Relaxed surfaces of KTiW3N16Si8 (Amm2)

Miller indices refer to the conventional cell with roughly a = 12.1 Å, b = 5.8 Å, c = 10.1 Å. A slab's termination, or an adsorbate's site, needn't be the most stable one. Unless it was free, the lattice is the bulk crystal's, which may come from another functional.

A (100) slab (2 K, 32 N, 16 Si, 2 Ti and 6 W atoms), relaxed in r2SCAN:
58
Lattice="5.8039 0 0 0.0007 10.0523 0 0 0 27.6193" pbc="T T F"
K 4.333 2.506 8.07
N 2.913 1.685 10.302
N 5.795 1.685 10.308
N 1.453 4.179 10.328
N 4.354 4.171 10.316
N 0 6.698 10.305
N 2.904 6.698 10.315
N 1.452 9.222 10.307
N 4.355 9.225 10.312
Si 0.003 8.375 10.849
Si 2.902 8.376 10.827
Si 1.453 0.831 10.867
Si 4.354 0.823 10.903
Si 0.01 3.356 10.893
Si 2.895 3.356 10.916
Si 1.451 5.871 10.863
Si 4.355 5.872 10.863
N 2.904 8.381 12.545
N 1.457 0.853 12.569
N 4.35 0.851 12.59
N 2.905 3.343 12.602
N 5.803 3.347 12.589
N 1.446 5.858 12.569
N 4.359 5.855 12.57
N 5.804 8.373 12.557
Ti 0.002 0.001 13.804
W 2.901 0.008 13.804
W 1.457 2.508 13.83
W 4.348 2.51 13.835
Ti 2.904 5.027 13.815
W 5.803 5.034 13.815
W 1.446 7.536 13.784
W 4.36 7.535 13.789
N 1.457 0.829 15.049
N 4.347 0.831 15.05
N 1.448 5.878 15.03
N 0.003 8.369 15.017
N 2.901 8.373 15.03
N 2.901 3.347 15.062
N 0.002 3.355 15.074
N 4.359 5.879 15.05
Si 1.452 5.849 16.716
Si 2.912 8.382 16.726
Si 5.797 8.383 16.703
Si 1.453 0.846 16.756
Si 4.353 0.845 16.757
Si 2.904 3.349 16.771
Si 0 3.35 16.792
Si 4.355 5.857 16.753
N 0.002 1.672 17.304
N 2.902 1.671 17.315
N 1.452 4.199 17.308
N 4.354 4.195 17.312
N 0.012 6.711 17.318
N 2.893 6.711 17.311
N 1.453 9.198 17.303
N 4.355 9.205 17.291
K 1.432 7.532 19.55

A (100) slab (1 K, 16 N, 8 Si, 1 Ti and 3 W atoms), relaxed in r2SCAN with the first 12 atoms held:
29
Lattice="5.8039 0 0 -2.9023 5.0261 0 0 0 25.0991" pbc="T T F"
Si 1.45 0.834 10.885
Si 4.351 0.839 10.858
Si -0.006 3.354 10.863
Si 2.904 3.354 10.885
N 1.454 0.842 12.581
N 4.347 0.841 12.565
N 2.9 3.346 12.581
N 0 3.351 12.568
W 2.903 0.009 13.81
Ti 5.801 0.002 13.81
W 1.456 2.51 13.81
W 4.346 2.508 13.81
K 1.477 2.498 7.911
N 0.007 1.681 10.289
N 2.892 1.681 10.281
N -1.453 4.19 10.309
N 1.449 4.18 10.289
N 1.46 0.843 15.03
N 4.343 0.843 15.029
N 2.902 3.34 15.03
N -0.002 3.352 15.046
Si 1.451 0.838 16.764
Si 4.352 0.838 16.764
Si -0.001 3.351 16.789
Si 2.901 3.35 16.764
N 0 1.674 17.261
N 2.902 1.675 17.267
N -1.453 4.189 17.262
N 1.451 4.189 17.261

A (100) slab with O added as an adsorbate (2 K, 32 N, 1 O, 16 Si, 2 Ti and 6 W atoms), relaxed in r2SCAN with the first 41 atoms held:
59
Lattice="5.8039 0 0 0.0007 10.0523 0 0 0 27.6193" pbc="T T F"
K 4.333 2.508 6.818
N 2.913 1.685 9.053
N 5.795 1.685 9.06
N 1.453 4.179 9.078
N 4.354 4.171 9.067
N 0 6.697 9.055
N 2.904 6.698 9.065
N 1.452 9.221 9.057
N 4.355 9.225 9.061
Si 1.453 0.831 9.617
Si 0.01 3.356 9.644
Si 1.451 5.871 9.613
Si 4.355 5.872 9.614
Si 0.003 8.375 9.599
Si 2.902 8.376 9.577
Si 4.354 0.823 9.654
Si 2.895 3.356 9.667
N 1.457 0.853 11.319
N 4.35 0.851 11.34
N 5.803 3.347 11.339
N 1.446 5.857 11.32
N 4.359 5.855 11.32
N 2.904 8.381 11.295
N 5.804 8.373 11.307
N 2.905 3.343 11.352
W 1.446 7.536 12.534
W 4.36 7.534 12.539
Ti 0.002 0.001 12.554
W 2.901 0.008 12.554
W 1.457 2.508 12.58
W 4.348 2.51 12.585
Ti 2.904 5.027 12.565
W 5.803 5.034 12.565
N 1.457 0.829 13.799
N 4.347 0.831 13.8
N 2.901 3.347 13.812
N 0.002 3.355 13.824
N 1.448 5.877 13.779
N 4.359 5.879 13.8
N 0.003 8.369 13.767
N 2.901 8.373 13.78
Si 0.036 8.345 15.437
Si 1.452 0.851 15.501
Si 4.353 0.906 15.496
Si 0.002 3.363 15.545
Si 2.902 3.362 15.524
Si 1.454 5.85 15.485
Si 4.354 5.862 15.508
Si 2.865 8.342 15.478
N 2.893 6.702 16.044
N 1.448 9.205 16.035
N 0.006 1.681 16.05
N 2.898 1.681 16.06
N 1.452 4.198 16.051
N 4.354 4.198 16.054
N 0.013 6.709 16.057
N 4.36 9.205 16.056
O 4.409 9.1 17.505
K 0.846 8.278 18.528

A (100) slab with O added as an adsorbate (2 K, 32 N, 1 O, 16 Si, 2 Ti and 6 W atoms), relaxed in r2SCAN with the first 41 atoms held:
59
Lattice="5.8039 0 0 0.0007 10.0523 0 0 0 27.6193" pbc="T T F"
K 4.333 2.508 6.818
N 2.913 1.685 9.053
N 5.795 1.685 9.06
N 1.453 4.179 9.078
N 4.354 4.171 9.067
N 0 6.697 9.055
N 2.904 6.698 9.065
N 1.452 9.221 9.057
N 4.355 9.225 9.061
Si 1.453 0.831 9.617
Si 0.01 3.356 9.644
Si 1.451 5.871 9.613
Si 4.355 5.872 9.614
Si 0.003 8.375 9.599
Si 2.902 8.376 9.577
Si 4.354 0.823 9.654
Si 2.895 3.356 9.667
N 1.457 0.853 11.319
N 4.35 0.851 11.34
N 5.803 3.347 11.339
N 1.446 5.857 11.32
N 4.359 5.855 11.32
N 2.904 8.381 11.295
N 5.804 8.373 11.307
N 2.905 3.343 11.352
W 1.446 7.536 12.534
W 4.36 7.534 12.539
Ti 0.002 0.001 12.554
W 2.901 0.008 12.554
W 1.457 2.508 12.58
W 4.348 2.51 12.585
Ti 2.904 5.027 12.565
W 5.803 5.034 12.565
N 1.457 0.829 13.799
N 4.347 0.831 13.8
N 2.901 3.347 13.812
N 0.002 3.355 13.824
N 1.448 5.877 13.779
N 4.359 5.879 13.8
N 0.003 8.369 13.767
N 2.901 8.373 13.78
Si 1.454 0.846 15.509
Si 4.35 0.847 15.509
Si 2.902 3.337 15.523
Si 5.803 3.347 15.545
Si 1.487 5.824 15.465
Si 4.313 5.826 15.489
Si 2.908 8.385 15.473
Si 5.803 8.434 15.461
N 0.001 1.671 16.047
N 1.455 4.188 16.05
N 2.895 6.707 16.04
N 1.462 9.206 16.044
N 4.346 9.211 16.032
N 2.901 1.669 16.061
N 4.348 4.185 16.055
N 0.001 6.71 16.07
O 0.026 6.785 17.519
K 2.229 7.52 18.554

A (100) slab (2 K, 32 N, 16 Si, 2 Ti and 6 W atoms), relaxed in r2SCAN with the first 41 atoms held:
58
Lattice="5.8039 0 0 0.0007 10.0523 0 0 0 27.6193" pbc="T T F"
K 4.333 2.508 6.818
N 2.913 1.685 9.053
N 5.795 1.685 9.06
N 1.453 4.179 9.078
N 4.354 4.171 9.067
N 0 6.697 9.055
N 2.904 6.698 9.065
N 1.452 9.221 9.057
N 4.355 9.225 9.061
Si 1.453 0.831 9.617
Si 0.01 3.356 9.644
Si 1.451 5.871 9.613
Si 4.355 5.872 9.614
Si 0.003 8.375 9.599
Si 2.902 8.376 9.577
Si 4.354 0.823 9.654
Si 2.895 3.356 9.667
N 1.457 0.853 11.319
N 4.35 0.851 11.34
N 5.803 3.347 11.339
N 1.446 5.857 11.32
N 4.359 5.855 11.32
N 2.904 8.381 11.295
N 5.804 8.373 11.307
N 2.905 3.343 11.352
W 1.446 7.536 12.534
W 4.36 7.534 12.539
Ti 0.002 0.001 12.554
W 2.901 0.008 12.554
W 1.457 2.508 12.58
W 4.348 2.51 12.585
Ti 2.904 5.027 12.565
W 5.803 5.034 12.565
N 1.457 0.829 13.799
N 4.347 0.831 13.8
N 2.901 3.347 13.812
N 0.002 3.355 13.824
N 1.448 5.877 13.779
N 4.359 5.879 13.8
N 0.003 8.369 13.767
N 2.901 8.373 13.78
Si 1.453 0.845 15.505
Si 4.353 0.844 15.506
Si 2.904 3.349 15.52
Si 0 3.35 15.542
Si 1.453 5.849 15.467
Si 4.354 5.857 15.503
Si 2.913 8.382 15.475
Si 5.797 8.382 15.454
N 4.355 9.205 16.04
N 0.002 1.671 16.054
N 2.902 1.671 16.064
N 1.453 4.198 16.057
N 4.354 4.195 16.062
N 0.011 6.71 16.067
N 2.893 6.711 16.06
N 1.453 9.197 16.052
K 1.44 7.539 18.307

A (100) slab (2 K, 32 N, 16 Si, 2 Ti and 6 W atoms), relaxed in HSE06+D4 with the first 41 atoms held:
58
Lattice="5.8039 0 0 0.0007 10.0523 0 0 0 27.6193" pbc="T T F"
K 4.333 2.508 6.818
N 2.913 1.685 9.053
N 5.795 1.685 9.06
N 1.453 4.179 9.078
N 4.354 4.171 9.067
N 0 6.697 9.055
N 2.904 6.698 9.065
N 1.452 9.221 9.057
N 4.355 9.225 9.061
Si 1.453 0.831 9.617
Si 0.01 3.356 9.644
Si 1.451 5.871 9.613
Si 4.355 5.872 9.614
Si 0.003 8.375 9.599
Si 2.902 8.376 9.577
Si 4.354 0.823 9.654
Si 2.895 3.356 9.667
N 1.457 0.853 11.319
N 4.35 0.851 11.34
N 5.803 3.347 11.339
N 1.446 5.857 11.32
N 4.359 5.855 11.32
N 2.904 8.381 11.295
N 5.804 8.373 11.307
N 2.905 3.343 11.352
W 1.446 7.536 12.534
W 4.36 7.534 12.539
Ti 0.002 0.001 12.554
W 2.901 0.008 12.554
W 1.457 2.508 12.58
W 4.348 2.51 12.585
Ti 2.904 5.027 12.565
W 5.803 5.034 12.565
N 1.457 0.829 13.799
N 4.347 0.831 13.8
N 2.901 3.347 13.812
N 0.002 3.355 13.824
N 1.448 5.877 13.779
N 4.359 5.879 13.8
N 0.003 8.369 13.767
N 2.901 8.373 13.78
Si 5.796 8.382 15.446
Si 1.452 0.846 15.499
Si 4.353 0.844 15.5
Si 0 3.35 15.534
Si 2.904 3.348 15.514
Si 1.452 5.848 15.459
Si 4.355 5.856 15.496
Si 2.913 8.382 15.468
N 0.001 1.671 16.044
N 1.452 4.198 16.047
N 2.893 6.711 16.049
N 1.452 9.198 16.041
N 4.355 9.205 16.031
N 2.902 1.671 16.053
N 4.354 4.195 16.052
N 0.011 6.711 16.055
K 1.431 7.535 18.265

A (100) slab with O added as an adsorbate (2 K, 32 N, 1 O, 16 Si, 2 Ti and 6 W atoms), relaxed in HSE06+D4 with the first 41 atoms held:
59
Lattice="5.8039 0 0 0.0007 10.0523 0 0 0 27.6193" pbc="T T F"
K 4.333 2.508 6.818
N 2.913 1.685 9.053
N 5.795 1.685 9.06
N 1.453 4.179 9.078
N 4.354 4.171 9.067
N 0 6.697 9.055
N 2.904 6.698 9.065
N 1.452 9.221 9.057
N 4.355 9.225 9.061
Si 1.453 0.831 9.617
Si 0.01 3.356 9.644
Si 1.451 5.871 9.613
Si 4.355 5.872 9.614
Si 0.003 8.375 9.599
Si 2.902 8.376 9.577
Si 4.354 0.823 9.654
Si 2.895 3.356 9.667
N 1.457 0.853 11.319
N 4.35 0.851 11.34
N 5.803 3.347 11.339
N 1.446 5.857 11.32
N 4.359 5.855 11.32
N 2.904 8.381 11.295
N 5.804 8.373 11.307
N 2.905 3.343 11.352
W 1.446 7.536 12.534
W 4.36 7.534 12.539
Ti 0.002 0.001 12.554
W 2.901 0.008 12.554
W 1.457 2.508 12.58
W 4.348 2.51 12.585
Ti 2.904 5.027 12.565
W 5.803 5.034 12.565
N 1.457 0.829 13.799
N 4.347 0.831 13.8
N 2.901 3.347 13.812
N 0.002 3.355 13.824
N 1.448 5.877 13.779
N 4.359 5.879 13.8
N 0.003 8.369 13.767
N 2.901 8.373 13.78
Si 1.455 0.846 15.503
Si 4.351 0.846 15.503
Si 0 3.347 15.537
Si 2.902 3.336 15.515
Si 1.488 5.823 15.456
Si 4.313 5.825 15.48
Si 2.909 8.385 15.464
Si 5.803 8.434 15.453
N 0.002 1.67 16.036
N 2.902 1.668 16.049
N 1.455 4.189 16.039
N 4.348 4.185 16.044
N 2.896 6.707 16.028
N 1.463 9.205 16.031
N 4.347 9.21 16.02
N 0.002 6.71 16.062
O 0.031 6.784 17.492
K 2.226 7.5 18.529
